Relaxed structures from a DFT study of the reaction SiH2* → SiH* + H* (decomposition of an adsorbed fragment; the group's H moves to a surface Ge atom that is two bonds from its site) bridging the two atoms of one dimer (Ge and Sn) on otherwise clean Ge(001)-2×1

They can include metastable forms and reference structures, such as a clean host or a free molecule. Learned potentials proposed many of the starting structures, and made any amorphous part.

A slab (Ge111H34SiSn), relaxed in r2SCAN+rVV10 with the first 64 atoms held:
147
Lattice="16.001 0 0 0 16.001 0 0 0 25" pbc="T T F"
H 2 0.829 6
H 6 0.829 6
H 10.001 0.829 6
H 14.001 0.829 6
H 2 3.171 6
H 6 3.171 6
H 10.001 3.171 6
H 14.001 3.171 6
H 2 4.829 6
H 6 4.829 6
H 10.001 4.829 6
H 14.001 4.829 6
H 2 7.171 6
H 6 7.171 6
H 10.001 7.171 6
H 14.001 7.171 6
H 2 8.83 6
H 6 8.83 6
H 10.001 8.83 6
H 14.001 8.83 6
H 2 11.172 6
H 6 11.172 6
H 10.001 11.172 6
H 14.001 11.172 6
H 2 12.83 6
H 6 12.83 6
H 10.001 12.83 6
H 14.001 12.83 6
H 2 15.172 6
H 6 15.172 6
H 10.001 15.172 6
H 14.001 15.172 6
Ge 2 2 7
Ge 6 2 7
Ge 10.001 2 7
Ge 14.001 2 7
Ge 2 6 7
Ge 6 6 7
Ge 10.001 6 7
Ge 14.001 6 7
Ge 2 10.001 7
Ge 6 10.001 7
Ge 10.001 10.001 7
Ge 14.001 10.001 7
Ge 2 14.001 7
Ge 6 14.001 7
Ge 10.001 14.001 7
Ge 14.001 14.001 7
Ge 0 2 8.414
Ge 4 2 8.414
Ge 8.001 2 8.414
Ge 12.001 2 8.414
Ge 0 6 8.414
Ge 4 6 8.414
Ge 8.001 6 8.414
Ge 12.001 6 8.414
Ge 0 10.001 8.414
Ge 4 10.001 8.414
Ge 8.001 10.001 8.414
Ge 12.001 10.001 8.414
Ge 0 14.001 8.414
Ge 4 14.001 8.414
Ge 8.001 14.001 8.414
Ge 12.001 14.001 8.414
Ge 4.015 0 9.827
Ge 7.938 0 9.825
Ge 12.011 0 9.827
Ge 15.939 0 9.821
Ge 4.058 3.998 9.818
Ge 7.987 3.998 9.818
Ge 12.056 4 9.824
Ge 15.989 3.999 9.82
Ge 4.018 8 9.828
Ge 7.952 8.001 9.834
Ge 12.021 8 9.828
Ge 15.933 8.001 9.83
Ge 4.057 12.003 9.818
Ge 7.987 12.003 9.818
Ge 12.056 12 9.824
Ge 15.989 12.003 9.821
Ge 1.968 -0.001 11.143
Ge 2.032 3.999 11.143
Ge 10.021 4.027 11.145
Ge 1.968 7.999 11.144
Ge 2.032 12.002 11.143
Ge 10.021 11.976 11.146
Ge 9.965 0 11.153
Ge 9.987 8.001 11.169
Ge 5.974 0 11.333
Ge 13.974 0 11.325
Ge 6.026 3.99 11.311
Ge 14.033 3.992 11.317
Ge 5.981 8 11.334
Ge 13.966 8 11.349
Ge 6.025 12.011 11.31
Ge 14.033 12.008 11.317
Ge 2.002 2 12.532
Ge 10.007 2.017 12.525
Ge 2.001 5.999 12.533
Ge 2.001 10.001 12.531
Ge 2.002 14 12.534
Ge 10.007 13.986 12.528
Ge 10.033 6.01 12.563
Ge 10.032 9.992 12.562
Ge 6.003 2.003 12.79
Ge 14.006 1.997 12.785
Ge 5.996 5.979 12.771
Ge 13.998 5.972 12.787
Ge 5.996 10.022 12.771
Ge 13.997 10.028 12.79
Ge 6.003 13.997 12.788
Ge 14.006 14.004 12.784
Ge 0.089 1.869 14.127
Ge 8.096 1.871 14.124
Ge 3.915 2.132 14.126
Ge 11.919 2.115 14.121
Ge 11.916 5.793 14.137
Ge 3.918 5.867 14.125
Ge 8.083 6.044 14.109
Ge 0.084 6.122 14.121
Ge 0.085 9.878 14.12
Ge 8.081 9.954 14.108
Ge 3.916 10.138 14.124
Ge 11.913 10.209 14.137
Ge 3.917 13.872 14.127
Ge 11.921 13.887 14.123
Ge 0.088 14.13 14.128
Ge 8.094 14.126 14.125
Ge 3.017 0.001 14.912
Ge 11.01 0 14.888
Ge 0.989 3.998 14.914
Ge 3.022 8.002 14.907
Ge 0.989 12.002 14.915
Ge 9.035 3.96 14.962
Ge 9.033 12.036 14.962
Sn 11.659 8.001 15.522
Ge 8.018 7.998 15.588
Ge 0.627 -0.001 15.74
Ge 3.381 4 15.742
Ge 0.62 8 15.73
Ge 3.381 12.004 15.743
Ge 8.629 15.999 15.731
Ge 11.429 3.949 15.77
Ge 11.428 12.052 15.771
Si 9.772 7.999 17.207
H 9.703 6.775 18.045
H 9.7 9.223 18.045

A slab (Ge111H34SiSn), relaxed in r2SCAN+rVV10 with the first 64 atoms held:
147
Lattice="16.001 0 0 0 16.001 0 0 0 25" pbc="T T F"
H 2 0.829 6
H 6 0.829 6
H 10.001 0.829 6
H 14.001 0.829 6
H 2 3.171 6
H 6 3.171 6
H 10.001 3.171 6
H 14.001 3.171 6
H 2 4.829 6
H 6 4.829 6
H 10.001 4.829 6
H 14.001 4.829 6
H 2 7.171 6
H 6 7.171 6
H 10.001 7.171 6
H 14.001 7.171 6
H 2 8.83 6
H 6 8.83 6
H 10.001 8.83 6
H 14.001 8.83 6
H 2 11.172 6
H 6 11.172 6
H 10.001 11.172 6
H 14.001 11.172 6
H 2 12.83 6
H 6 12.83 6
H 10.001 12.83 6
H 14.001 12.83 6
H 2 15.172 6
H 6 15.172 6
H 10.001 15.172 6
H 14.001 15.172 6
Ge 2 2 7
Ge 6 2 7
Ge 10.001 2 7
Ge 14.001 2 7
Ge 2 6 7
Ge 6 6 7
Ge 10.001 6 7
Ge 14.001 6 7
Ge 2 10.001 7
Ge 6 10.001 7
Ge 10.001 10.001 7
Ge 14.001 10.001 7
Ge 2 14.001 7
Ge 6 14.001 7
Ge 10.001 14.001 7
Ge 14.001 14.001 7
Ge 0 2 8.414
Ge 4 2 8.414
Ge 8.001 2 8.414
Ge 12.001 2 8.414
Ge 0 6 8.414
Ge 4 6 8.414
Ge 8.001 6 8.414
Ge 12.001 6 8.414
Ge 0 10.001 8.414
Ge 4 10.001 8.414
Ge 8.001 10.001 8.414
Ge 12.001 10.001 8.414
Ge 0 14.001 8.414
Ge 4 14.001 8.414
Ge 8.001 14.001 8.414
Ge 12.001 14.001 8.414
Ge 4.053 0.004 9.815
Ge 7.979 0.004 9.817
Ge 12.063 -0.002 9.822
Ge 15.986 0.001 9.819
Ge 4.023 3.998 9.824
Ge 7.965 4.005 9.844
Ge 12.001 3.999 9.835
Ge 15.959 3.992 9.808
Ge 4.052 7.997 9.819
Ge 7.97 8.004 9.828
Ge 12.042 8.01 9.837
Ge 15.976 8.001 9.827
Ge 4.008 12.002 9.816
Ge 7.967 11.994 9.834
Ge 12.024 11.998 9.82
Ge 15.945 12 9.819
Ge 2.028 0.002 11.141
Ge 10.02 0.021 11.133
Ge 1.978 4.001 11.142
Ge 2.024 7.997 11.141
Ge 1.969 11.999 11.147
Ge 9.983 4.067 11.218
Ge 9.998 8.014 11.17
Ge 10.004 11.967 11.179
Ge 6.017 0.021 11.312
Ge 5.981 4.008 11.325
Ge 13.993 3.966 11.281
Ge 6.008 7.977 11.327
Ge 14.017 7.977 11.332
Ge 5.974 12.001 11.298
Ge 13.978 11.998 11.32
Ge 14.035 15.993 11.323
Ge 2.005 2 12.53
Ge 2.008 5.999 12.535
Ge 1.979 9.996 12.533
Ge 2 14.004 12.528
Ge 10.076 14.007 12.493
Ge 10.015 2.009 12.555
Ge 9.982 6.083 12.629
Ge 10.015 9.986 12.625
Ge 14.009 5.932 12.733
Ge 5.942 10.011 12.743
Ge 5.949 14.01 12.738
Ge 5.995 2.008 12.79
Ge 14.014 1.992 12.777
Ge 6.036 5.978 12.808
Ge 13.995 9.993 12.775
Ge 14.012 14.001 12.78
Ge 8.06 14.041 14.026
Ge 11.944 1.845 14.143
Ge 3.911 1.877 14.13
Ge 0.092 2.126 14.123
Ge 8.079 2.169 14.145
Ge 0.076 5.856 14.099
Ge 11.983 6.045 14.115
Ge 3.93 6.133 14.12
Ge 7.981 9.838 14.126
Ge 3.893 9.852 14.128
Ge 0.066 10.115 14.125
Ge 0.09 13.866 14.122
Ge 3.901 14.128 14.133
Ge 11.923 14.131 14.098
Ge 8.1 5.996 14.181
Ge 11.929 9.909 14.193
Ge 9.082 0.083 14.921
Ge 3.012 4.013 14.908
Ge 11.008 3.956 14.893
Ge 0.954 7.98 14.919
Ge 3.006 11.987 14.907
Ge 8.901 11.952 14.914
Ge 0.987 15.997 14.911
Ge 11.383 12.051 15.254
Ge 3.378 0.004 15.744
Ge 0.62 4.003 15.729
Ge 8.637 4.051 15.711
Ge 7.885 7.946 15.723
Ge 0.616 11.99 15.732
Ge 11.46 15.97 15.747
Ge 3.369 7.984 15.753
Sn 12.614 7.888 15.992
Si 10.137 8.542 16.149
H 11.613 12.092 16.776
H 10.045 9.857 16.88

A slab (Ge111H34SiSn), relaxed in r2SCAN+rVV10 with the first 64 atoms held:
147
Lattice="16.001 0 0 0 16.001 0 0 0 25" pbc="T T F"
H 2 0.829 6
H 6 0.829 6
H 10.001 0.829 6
H 14.001 0.829 6
H 2 3.171 6
H 6 3.171 6
H 10.001 3.171 6
H 14.001 3.171 6
H 2 4.829 6
H 6 4.829 6
H 10.001 4.829 6
H 14.001 4.829 6
H 2 7.171 6
H 6 7.171 6
H 10.001 7.171 6
H 14.001 7.171 6
H 2 8.83 6
H 6 8.83 6
H 10.001 8.83 6
H 14.001 8.83 6
H 2 11.172 6
H 6 11.172 6
H 10.001 11.172 6
H 14.001 11.172 6
H 2 12.83 6
H 6 12.83 6
H 10.001 12.83 6
H 14.001 12.83 6
H 2 15.172 6
H 6 15.172 6
H 10.001 15.172 6
H 14.001 15.172 6
Ge 2 2 7
Ge 6 2 7
Ge 10.001 2 7
Ge 14.001 2 7
Ge 2 6 7
Ge 6 6 7
Ge 10.001 6 7
Ge 14.001 6 7
Ge 2 10.001 7
Ge 6 10.001 7
Ge 10.001 10.001 7
Ge 14.001 10.001 7
Ge 2 14.001 7
Ge 6 14.001 7
Ge 10.001 14.001 7
Ge 14.001 14.001 7
Ge 0 2 8.414
Ge 4 2 8.414
Ge 8.001 2 8.414
Ge 12.001 2 8.414
Ge 0 6 8.414
Ge 4 6 8.414
Ge 8.001 6 8.414
Ge 12.001 6 8.414
Ge 0 10.001 8.414
Ge 4 10.001 8.414
Ge 8.001 10.001 8.414
Ge 12.001 10.001 8.414
Ge 0 14.001 8.414
Ge 4 14.001 8.414
Ge 8.001 14.001 8.414
Ge 12.001 14.001 8.414
Ge 4.054 0.004 9.815
Ge 12.068 0.001 9.82
Ge 15.989 0.003 9.819
Ge 3.992 3.994 9.812
Ge 7.946 4 9.833
Ge 11.981 4.003 9.844
Ge 15.931 3.998 9.818
Ge 4.067 8.002 9.822
Ge 7.985 8.004 9.831
Ge 12.063 8.003 9.826
Ge 15.99 8 9.827
Ge 4.022 11.997 9.826
Ge 7.959 11.997 9.828
Ge 12.016 11.997 9.828
Ge 15.961 12.006 9.812
Ge 7.982 15.998 9.823
Ge 2.029 0.003 11.141
Ge 10.035 0.01 11.137
Ge 1.954 4.003 11.146
Ge 2.038 7.998 11.144
Ge 9.948 4.058 11.217
Ge 10.035 7.988 11.153
Ge 9.982 11.946 11.18
Ge 1.981 11.994 11.151
Ge 6.015 0.008 11.313
Ge 14.036 0.021 11.324
Ge 5.948 3.978 11.288
Ge 13.963 4.004 11.31
Ge 6.026 7.965 11.335
Ge 14.032 7.996 11.328
Ge 5.991 11.981 11.324
Ge 13.995 12.025 11.295
Ge 1.989 2 12.533
Ge 9.993 1.998 12.548
Ge 1.989 6.003 12.54
Ge 2.028 9.993 12.545
Ge 2.002 14.002 12.525
Ge 10.006 13.986 12.507
Ge 9.932 6.072 12.634
Ge 10.003 9.947 12.595
Ge 14.057 10.037 12.735
Ge 5.956 14.006 12.747
Ge 5.977 2.001 12.777
Ge 13.993 2.018 12.789
Ge 6.002 5.932 12.756
Ge 13.977 5.982 12.778
Ge 6.009 9.979 12.791
Ge 14.027 14.02 12.768
Ge 8.054 14.036 14.039
Ge 3.9 1.875 14.126
Ge 11.906 1.903 14.139
Ge 0.076 2.14 14.132
Ge 8.051 2.19 14.132
Ge 0.062 5.878 14.118
Ge 3.926 6.121 14.104
Ge 11.915 6.105 14.138
Ge 12.003 9.936 14.09
Ge 0.103 10.122 14.121
Ge 0.098 13.878 14.122
Ge 3.902 14.126 14.127
Ge 11.94 14.227 14.096
Ge 8.01 6.008 14.165
Ge 3.942 9.846 14.154
Ge 8.11 9.901 14.176
Ge 0.983 0.012 14.911
Ge 8.995 0.101 14.935
Ge 3.004 4.01 14.906
Ge 10.957 4.012 14.898
Ge 0.981 7.989 14.926
Ge 3.025 11.982 14.908
Ge 11.193 12.074 14.871
Ge 8.722 12.032 15.265
Ge 3.375 0.002 15.741
Ge 0.614 4.014 15.736
Ge 8.58 4.074 15.703
Ge 7.291 7.872 15.675
Ge 0.632 11.998 15.73
Ge 11.395 0.04 15.75
Ge 3.41 7.967 15.756
Sn 12.027 8.052 16.01
Si 9.457 8.591 16.178
H 8.411 12.127 16.766
H 9.396 9.796 17.078

A slab (Ge111H36SiSn), relaxed in r2SCAN+rVV10 with the first 64 atoms held:
149
Lattice="16.001 0 0 0 16.001 0 0 0 25" pbc="T T F"
H 2 0.829 6
H 6 0.829 6
H 10.001 0.829 6
H 14.001 0.829 6
H 2 3.171 6
H 6 3.171 6
H 10.001 3.171 6
H 14.001 3.171 6
H 2 4.829 6
H 6 4.829 6
H 10.001 4.829 6
H 14.001 4.829 6
H 2 7.171 6
H 6 7.171 6
H 10.001 7.171 6
H 14.001 7.171 6
H 2 8.83 6
H 6 8.83 6
H 10.001 8.83 6
H 14.001 8.83 6
H 2 11.172 6
H 6 11.172 6
H 10.001 11.172 6
H 14.001 11.172 6
H 2 12.83 6
H 6 12.83 6
H 10.001 12.83 6
H 14.001 12.83 6
H 2 15.172 6
H 6 15.172 6
H 10.001 15.172 6
H 14.001 15.172 6
Ge 2 2 7
Ge 6 2 7
Ge 10.001 2 7
Ge 14.001 2 7
Ge 2 6 7
Ge 6 6 7
Ge 10.001 6 7
Ge 14.001 6 7
Ge 2 10.001 7
Ge 6 10.001 7
Ge 10.001 10.001 7
Ge 14.001 10.001 7
Ge 2 14.001 7
Ge 6 14.001 7
Ge 10.001 14.001 7
Ge 14.001 14.001 7
Ge 0 2 8.414
Ge 4 2 8.414
Ge 8.001 2 8.414
Ge 12.001 2 8.414
Ge 0 6 8.414
Ge 4 6 8.414
Ge 8.001 6 8.414
Ge 12.001 6 8.414
Ge 0 10.001 8.414
Ge 4 10.001 8.414
Ge 8.001 10.001 8.414
Ge 12.001 10.001 8.414
Ge 0 14.001 8.414
Ge 4 14.001 8.414
Ge 8.001 14.001 8.414
Ge 12.001 14.001 8.414
Ge 4.067 0 9.823
Ge 7.991 0 9.828
Ge 12.068 0 9.823
Ge 15.99 0 9.825
Ge 4.011 3.997 9.818
Ge 7.952 4.002 9.832
Ge 11.998 4.001 9.83
Ge 15.948 3.995 9.812
Ge 4.065 8 9.823
Ge 7.974 8.001 9.822
Ge 12.053 8 9.822
Ge 15.986 8.001 9.827
Ge 4.012 12.004 9.818
Ge 7.952 11.999 9.832
Ge 12 11.999 9.83
Ge 15.948 12.006 9.813
Ge 2.036 0.001 11.142
Ge 1.969 4 11.142
Ge 2.033 8.002 11.143
Ge 10.018 8.001 11.137
Ge 1.97 12.002 11.143
Ge 10.041 0 11.151
Ge 9.97 4.04 11.191
Ge 9.972 11.959 11.191
Ge 6.032 0 11.332
Ge 14.033 0 11.331
Ge 5.967 3.993 11.312
Ge 13.98 3.98 11.296
Ge 6.024 8.001 11.338
Ge 14.019 8.001 11.324
Ge 5.967 12.009 11.312
Ge 13.98 12.022 11.296
Ge 2 2.001 12.532
Ge 9.996 2.007 12.546
Ge 2.002 6.001 12.532
Ge 2.003 10.002 12.535
Ge 2.001 14.002 12.53
Ge 9.995 13.992 12.543
Ge 9.954 6.058 12.579
Ge 9.954 9.942 12.58
Ge 14.028 5.967 12.743
Ge 14.028 10.034 12.743
Ge 5.995 2.002 12.786
Ge 14.004 2.001 12.788
Ge 6.003 5.973 12.774
Ge 6.003 10.029 12.772
Ge 5.995 13.999 12.787
Ge 14.003 14 12.79
Ge 11.923 1.832 14.14
Ge 3.912 1.874 14.128
Ge 0.088 2.128 14.128
Ge 8.076 2.127 14.137
Ge 0.085 5.863 14.12
Ge 8.065 5.918 14.134
Ge 11.943 5.955 14.051
Ge 3.922 6.129 14.117
Ge 3.924 9.873 14.118
Ge 11.943 10.049 14.052
Ge 0.084 10.135 14.121
Ge 8.064 10.084 14.133
Ge 0.089 13.869 14.127
Ge 8.078 13.875 14.135
Ge 3.911 14.128 14.127
Ge 11.92 14.171 14.138
Ge 8.978 0.002 14.932
Ge 10.955 3.907 14.927
Ge 3.014 4.006 14.91
Ge 0.973 7.999 14.901
Ge 3.016 11.996 14.913
Ge 10.955 12.097 14.929
Ge 0.989 15.999 14.911
Ge 7.94 8.001 15.429
Ge 3.378 0 15.739
Ge 0.622 3.999 15.74
Ge 8.574 4.016 15.733
Ge 3.374 8.001 15.728
Sn 11.846 8.002 15.689
Ge 0.623 11.999 15.741
Ge 8.574 11.986 15.733
Ge 11.377 0.001 15.764
H 6.573 8.001 16.15
H 13.298 8 16.618
Si 9.669 8 17.058
H 9.638 6.789 17.923
H 9.637 9.208 17.928

A slab (Ge111H34SiSn), relaxed in r2SCAN+rVV10 with the first 64 atoms held:
147
Lattice="16.001 0 0 0 16.001 0 0 0 25" pbc="T T F"
H 2 0.829 6
H 6 0.829 6
H 10.001 0.829 6
H 14.001 0.829 6
H 2 3.171 6
H 6 3.171 6
H 10.001 3.171 6
H 14.001 3.171 6
H 2 4.829 6
H 6 4.829 6
H 10.001 4.829 6
H 14.001 4.829 6
H 2 7.171 6
H 6 7.171 6
H 10.001 7.171 6
H 14.001 7.171 6
H 2 8.83 6
H 6 8.83 6
H 10.001 8.83 6
H 14.001 8.83 6
H 2 11.172 6
H 6 11.172 6
H 10.001 11.172 6
H 14.001 11.172 6
H 2 12.83 6
H 6 12.83 6
H 10.001 12.83 6
H 14.001 12.83 6
H 2 15.172 6
H 6 15.172 6
H 10.001 15.172 6
H 14.001 15.172 6
Ge 2 2 7
Ge 6 2 7
Ge 10.001 2 7
Ge 14.001 2 7
Ge 2 6 7
Ge 6 6 7
Ge 10.001 6 7
Ge 14.001 6 7
Ge 2 10.001 7
Ge 6 10.001 7
Ge 10.001 10.001 7
Ge 14.001 10.001 7
Ge 2 14.001 7
Ge 6 14.001 7
Ge 10.001 14.001 7
Ge 14.001 14.001 7
Ge 0 2 8.414
Ge 4 2 8.414
Ge 8.001 2 8.414
Ge 12.001 2 8.414
Ge 0 6 8.414
Ge 4 6 8.414
Ge 8.001 6 8.414
Ge 12.001 6 8.414
Ge 0 10.001 8.414
Ge 4 10.001 8.414
Ge 8.001 10.001 8.414
Ge 12.001 10.001 8.414
Ge 0 14.001 8.414
Ge 4 14.001 8.414
Ge 8.001 14.001 8.414
Ge 12.001 14.001 8.414
Ge 4.065 0 9.823
Ge 7.991 0 9.828
Ge 12.065 0 9.825
Ge 15.988 0 9.825
Ge 4.013 3.999 9.823
Ge 7.946 4 9.824
Ge 12.011 3.998 9.821
Ge 15.943 3.997 9.818
Ge 4.062 8 9.826
Ge 7.978 8.001 9.823
Ge 12.053 8 9.829
Ge 15.98 8.001 9.83
Ge 4.013 12.002 9.822
Ge 7.946 12.002 9.824
Ge 12.012 12.003 9.821
Ge 15.943 12.004 9.818
Ge 2.034 0.001 11.144
Ge 1.968 4.001 11.143
Ge 2.029 8.002 11.144
Ge 1.969 12.001 11.143
Ge 10.037 0 11.154
Ge 9.977 4.027 11.153
Ge 10.016 8.001 11.151
Ge 9.977 11.972 11.152
Ge 6.03 0 11.328
Ge 14.031 0 11.331
Ge 5.972 3.995 11.32
Ge 13.975 3.99 11.311
Ge 6.029 8.001 11.338
Ge 14.018 8.001 11.338
Ge 5.972 12.007 11.32
Ge 13.975 12.011 11.311
Ge 1.998 2.001 12.534
Ge 9.995 2.014 12.534
Ge 1.998 6.001 12.533
Ge 1.999 10.002 12.535
Ge 1.998 14.001 12.531
Ge 9.995 13.986 12.531
Ge 9.974 6.024 12.551
Ge 9.973 9.977 12.552
Ge 5.995 1.999 12.787
Ge 13.999 2.001 12.788
Ge 6.004 5.984 12.785
Ge 14.001 5.976 12.774
Ge 6.003 10.018 12.783
Ge 14.001 10.025 12.774
Ge 5.995 14.003 12.788
Ge 13.999 14 12.79
Ge 11.913 1.849 14.133
Ge 3.912 1.872 14.128
Ge 0.084 2.129 14.128
Ge 8.078 2.128 14.13
Ge 0.082 5.864 14.124
Ge 8.098 5.862 14.13
Ge 11.91 6.018 14.102
Ge 3.916 6.127 14.121
Ge 3.917 9.875 14.122
Ge 11.909 9.985 14.103
Ge 0.081 10.134 14.125
Ge 8.096 10.137 14.129
Ge 0.086 13.869 14.127
Ge 8.08 13.871 14.128
Ge 3.91 14.13 14.127
Ge 11.911 14.154 14.132
Ge 0.985 -0.001 14.911
Ge 8.984 0 14.909
Ge 10.969 3.936 14.927
Ge 3.013 4.002 14.914
Ge 0.976 7.999 14.907
Ge 3.013 12 14.914
Ge 10.967 12.067 14.927
Ge 8.266 8 15.298
Ge 3.374 0.001 15.74
Ge 11.371 0.001 15.745
Ge 0.621 3.998 15.743
Ge 3.376 8.001 15.732
Ge 0.621 12 15.743
Ge 8.585 3.992 15.76
Ge 8.583 12.008 15.76
Sn 11.893 8.002 15.875
Si 9.593 8.001 17.181
H 9.54 6.774 18.015
H 9.538 9.227 18.015

A slab (Ge111H36SiSn), relaxed in r2SCAN+rVV10 with the first 64 atoms held:
149
Lattice="16.001 0 0 0 16.001 0 0 0 25" pbc="T T F"
H 2 0.829 6
H 6 0.829 6
H 10.001 0.829 6
H 14.001 0.829 6
H 2 3.171 6
H 6 3.171 6
H 10.001 3.171 6
H 14.001 3.171 6
H 2 4.829 6
H 6 4.829 6
H 10.001 4.829 6
H 14.001 4.829 6
H 2 7.171 6
H 6 7.171 6
H 10.001 7.171 6
H 14.001 7.171 6
H 2 8.83 6
H 6 8.83 6
H 10.001 8.83 6
H 14.001 8.83 6
H 2 11.172 6
H 6 11.172 6
H 10.001 11.172 6
H 14.001 11.172 6
H 2 12.83 6
H 6 12.83 6
H 10.001 12.83 6
H 14.001 12.83 6
H 2 15.172 6
H 6 15.172 6
H 10.001 15.172 6
H 14.001 15.172 6
Ge 2 2 7
Ge 6 2 7
Ge 10.001 2 7
Ge 14.001 2 7
Ge 2 6 7
Ge 6 6 7
Ge 10.001 6 7
Ge 14.001 6 7
Ge 2 10.001 7
Ge 6 10.001 7
Ge 10.001 10.001 7
Ge 14.001 10.001 7
Ge 2 14.001 7
Ge 6 14.001 7
Ge 10.001 14.001 7
Ge 14.001 14.001 7
Ge 0 2 8.414
Ge 4 2 8.414
Ge 8.001 2 8.414
Ge 12.001 2 8.414
Ge 0 6 8.414
Ge 4 6 8.414
Ge 8.001 6 8.414
Ge 12.001 6 8.414
Ge 0 10.001 8.414
Ge 4 10.001 8.414
Ge 8.001 10.001 8.414
Ge 12.001 10.001 8.414
Ge 0 14.001 8.414
Ge 4 14.001 8.414
Ge 8.001 14.001 8.414
Ge 12.001 14.001 8.414
Ge 15.983 0.003 9.824
Ge 4.012 3.998 9.828
Ge 7.956 4.005 9.841
Ge 11.994 4.007 9.842
Ge 15.927 4.005 9.831
Ge 4.056 7.992 9.812
Ge 7.981 7.994 9.815
Ge 12.078 7.987 9.803
Ge 15.996 7.992 9.818
Ge 3.998 12.016 9.804
Ge 7.959 12.004 9.82
Ge 12.012 12.011 9.823
Ge 15.956 12.012 9.805
Ge 4.075 15.993 9.839
Ge 7.983 15.998 9.833
Ge 12.033 15.99 9.848
Ge 2.032 0.005 11.143
Ge 1.962 4.001 11.146
Ge 10.045 7.949 11.096
Ge 2.034 7.999 11.143
Ge 1.972 12.006 11.143
Ge 9.97 4.039 11.217
Ge 9.979 11.993 11.17
Ge 9.992 15.966 11.202
Ge 14.024 0.016 11.327
Ge 5.975 3.987 11.329
Ge 13.952 4.019 11.345
Ge 6.015 7.973 11.308
Ge 14.039 7.988 11.309
Ge 13.999 12.046 11.283
Ge 5.959 12.051 11.267
Ge 6.05 15.98 11.369
Ge 10.08 9.927 12.437
Ge 1.997 2.002 12.538
Ge 1.986 6.002 12.536
Ge 2.026 10.003 12.529
Ge 2.003 14.006 12.53
Ge 9.989 1.998 12.553
Ge 9.948 6.061 12.623
Ge 5.946 10.048 12.643
Ge 9.969 13.957 12.632
Ge 14.103 10.029 12.674
Ge 6.003 1.992 12.808
Ge 13.995 2.014 12.798
Ge 6.002 5.974 12.797
Ge 13.969 6.021 12.829
Ge 14.001 14.026 12.786
Ge 6.033 13.959 12.856
Ge 8.079 9.931 13.788
Ge 12.029 10.084 13.913
Ge 3.909 1.874 14.137
Ge 11.908 1.873 14.142
Ge 0.083 2.131 14.134
Ge 0.074 5.875 14.139
Ge 3.909 6.129 14.118
Ge 3.947 9.883 14.111
Ge 0.107 10.134 14.108
Ge 0.087 13.873 14.122
Ge 3.911 14.13 14.131
Ge 11.907 14.152 14.11
Ge 8.092 2.09 14.153
Ge 8.063 5.903 14.194
Ge 11.863 6.081 14.209
Ge 8.091 13.783 14.358
Ge 0.985 0 14.916
Ge 3.008 4.006 14.92
Ge 0.987 8.005 14.909
Ge 3.014 11.999 14.909
Ge 10.94 3.954 14.966
Ge 9.044 15.973 14.989
Ge 11.443 12.041 15.204
Ge 7.792 8.078 15.351
Ge 9.017 11.516 15.411
Ge 3.374 0 15.746
Ge 11.434 0 15.745
Ge 0.618 4.002 15.748
Ge 3.394 8.011 15.724
Sn 11.585 8.295 15.733
Ge 0.619 11.998 15.734
Ge 8.568 3.98 15.772
H 6.321 8.164 15.828
H 11.985 11.885 16.642
Si 9.31 9.304 16.717
H 12.851 8.248 16.908
H 9.317 9.184 18.209
